Relaxed crystal structures

Sc4In2O (I4/mmm), relaxed in r2SCAN:
{"group": "I4/mmm", "cell": {"a": 4.329, "c": 15.281}, "sites": [["Sc", "4c", 0, 0.5, 0], ["Sc", "4e", 0, 0, 0.1609], ["In", "4e", 0, 0, 0.3588], ["O", "2a", 0, 0, 0]]}
